Relaxed structures from a DFT study of the etch step HBr(g) → Br (on 3 Ta) + H (on 3 Ta) (HBr breaking its H-Br bond) on bare Ta(110)

They can include metastable forms and reference structures, such as a clean host or a free molecule. Learned potentials proposed many of the starting structures, and made any amorphous part.

A slab (BrHTa64), relaxed in r2SCAN+rVV10 with the first 32 atoms held:
66
Lattice="11.4097 0 0 -3.8032 10.7572 0 0 0 25" pbc="T T F"
Ta 0.951 1.345 6
Ta 3.803 1.345 6
Ta 6.656 1.345 6
Ta 9.508 1.345 6
Ta 0 4.034 6
Ta 2.852 4.034 6
Ta 5.705 4.034 6
Ta 8.557 4.034 6
Ta -0.951 6.723 6
Ta 1.902 6.723 6
Ta 4.754 6.723 6
Ta 7.606 6.723 6
Ta -1.902 9.412 6
Ta 0.951 9.412 6
Ta 3.803 9.412 6
Ta 6.656 9.412 6
Ta 0 0 8.329
Ta 2.852 0 8.329
Ta 5.705 0 8.329
Ta 8.557 0 8.329
Ta -0.951 2.689 8.329
Ta 1.902 2.689 8.329
Ta 4.754 2.689 8.329
Ta 7.606 2.689 8.329
Ta -1.902 5.379 8.329
Ta 0.951 5.379 8.329
Ta 3.803 5.379 8.329
Ta 6.656 5.379 8.329
Ta -2.852 8.068 8.329
Ta 0 8.068 8.329
Ta 2.852 8.068 8.329
Ta 5.705 8.068 8.329
Ta 0.953 1.345 10.636
Ta 3.798 1.354 10.643
Ta 9.523 1.353 10.617
Ta 0.006 4.032 10.645
Ta 2.854 4.037 10.633
Ta 8.567 4.028 10.639
Ta -0.952 6.721 10.639
Ta 1.891 6.71 10.622
Ta 7.615 6.718 10.644
Ta 6.657 1.34 10.658
Ta 5.71 4.032 10.652
Ta 4.752 6.73 10.67
Ta -1.906 9.414 10.65
Ta 0.947 9.421 10.659
Ta 3.803 9.411 10.705
Ta 6.654 9.406 10.655
Ta 2.85 0.028 12.888
Ta 5.672 0.045 12.905
Ta 8.632 0.089 12.924
Ta -0.944 2.672 12.886
Ta 1.906 2.706 12.867
Ta 4.737 2.683 12.887
Ta 7.616 2.681 12.883
Ta -1.866 5.361 12.882
Ta 0.968 5.385 12.886
Ta 3.826 5.388 12.911
Ta 6.701 5.377 12.877
Ta 2.734 8.004 12.917
Ta 8.55 8.05 12.886
Ta -0.04 8.072 12.874
Ta -3.791 10.741 12.867
Ta 5.71 8.042 12.964
H 5.321 6.328 13.977
Br 3.922 9.306 14.905
